Relaxed crystal structures

Lu2NBr2 (R-3m), relaxed in rev-vdW-DF2:
{"group": "R-3m", "cell": {"a": 3.549, "c": 28.599}, "sites": [["Lu", "6c", 0, 0, 0.3766], ["N", "3a", 0, 0, 0], ["Br", "6c", 0, 0, 0.2231]]}

Zr2NCl2 (R-3m), relaxed in rev-vdW-DF2:
{"group": "R-3m", "cell": {"a": 3.415, "c": 26.513}, "sites": [["Zr", "6c", 0, 0, 0.3759], ["N", "3a", 0, 0, 0], ["Cl", "6c", 0, 0, 0.2239]]}

Sn3Sb2 (R-3m), relaxed in rev-vdW-DF2:
{"group": "R-3m", "cell": {"a": 4.395, "c": 26.767}, "sites": [["Sb", "6c", 0, 0, 0.4021], ["Sn", "3a", 0, 0, 0], ["Sn", "6c", 0, 0, 0.2042]]}

Ti2NCl2 (R-3m), relaxed in rev-vdW-DF2:
{"group": "R-3m", "cell": {"a": 3.212, "c": 25.45}, "sites": [["Ti", "6c", 0, 0, 0.3732], ["N", "3a", 0, 0, 0], ["Cl", "6c", 0, 0, 0.2277]]}

Hf2NCl2 (R-3m), relaxed in rev-vdW-DF2:
{"group": "R-3m", "cell": {"a": 3.376, "c": 26.412}, "sites": [["Hf", "6c", 0, 0, 0.3753], ["N", "3a", 0, 0, 0], ["Cl", "6c", 0, 0, 0.2245]]}

Hf2NCl2 (R-3m), relaxed in r2SCAN+rVV10:
{"group": "R-3m", "cell": {"a": 3.373, "c": 26.312}, "sites": [["Hf", "6c", 0, 0, 0.3752], ["N", "3a", 0, 0, 0], ["Cl", "6c", 0, 0, 0.2246]]}

SnAs4 (R-3m), relaxed in rev-vdW-DF2:
{"group": "R-3m", "cell": {"a": 3.905, "c": 24.75}, "sites": [["As", "6c", 0, 0, 0.4051], ["Sn", "3a", 0, 0, 0], ["As", "6c", 0, 0, 0.1977]]}

SbAs4 (R-3m), relaxed in rev-vdW-DF2:
{"group": "R-3m", "cell": {"a": 3.962, "c": 24.258}, "sites": [["As", "6c", 0, 0, 0.4052], ["Sb", "3a", 0, 0, 0], ["As", "6c", 0, 0, 0.1974]]}

In2Te3 (R-3m), relaxed in rev-vdW-DF2:
{"group": "R-3m", "cell": {"a": 4.319, "c": 28.588}, "sites": [["In", "6c", 0, 0, 0.401], ["Te", "3a", 0, 0, 0], ["Te", "6c", 0, 0, 0.2123]]}

Nb2NCl2 (R-3m), relaxed in rev-vdW-DF2:
{"group": "R-3m", "cell": {"a": 3.395, "c": 25.59}, "sites": [["Nb", "6c", 0, 0, 0.3706], ["N", "3a", 0, 0, 0], ["Cl", "6c", 0, 0, 0.2264]]}
